Relaxed structures from a DFT study of the gas-phase ligand exchange Al(CH3)2Cl + SiH3N(CH3)2 → Al(N(CH3)2)(CH3)Cl + SiH3CH3

They can include metastable forms and fragments. Learned potentials proposed many of the starting structures.

A free molecule (1 Al, 3 C, 1 Cl, 9 H and 1 N atoms, singlet), relaxed in ωB97X-D3(BJ):
15
pbc="F F F"
Al -0.526 -0.638 -0.945
C -1.165 -2.273 -0.124
H -0.333 -2.853 0.309
H -1.87 -2.061 0.697
H -1.68 -2.917 -0.854
C 0.547 0.504 1.392
H 1.628 0.535 1.626
H 0.063 1.324 1.958
H 0.149 -0.448 1.778
N 0.305 0.625 -0.035
C 0.815 1.867 -0.586
H 0.344 2.746 -0.106
H 0.613 1.923 -1.666
H 1.908 1.956 -0.439
Cl -0.796 -0.288 -3.006

The reactants' complex (1 Al, 4 C, 1 Cl, 15 H, 1 N and 1 Si atoms, singlet), relaxed in ωB97X-D3(BJ):
23
pbc="F F F"
Al -0.391 -0.078 1.196
C 0.094 -1.914 1.687
H -0.455 -2.199 2.601
H 1.167 -2.039 1.913
H -0.177 -2.66 0.919
C -2.285 0.369 0.959
H -2.765 0.423 1.952
H -2.836 -0.399 0.387
H -2.467 1.343 0.474
Cl 0.709 1.436 2.299
C -0.379 -0.355 -1.642
H -0.596 -1.4 -1.371
H -1.33 0.192 -1.694
H 0.106 -0.333 -2.631
N 0.494 0.254 -0.61
C 1.832 -0.386 -0.622
H 2.367 -0.162 -1.562
H 2.419 -0.016 0.229
H 1.72 -1.474 -0.527
Si 0.66 2.025 -0.892
H 1.902 2.511 -0.269
H -0.561 2.705 -0.425
H 0.772 2.157 -2.371
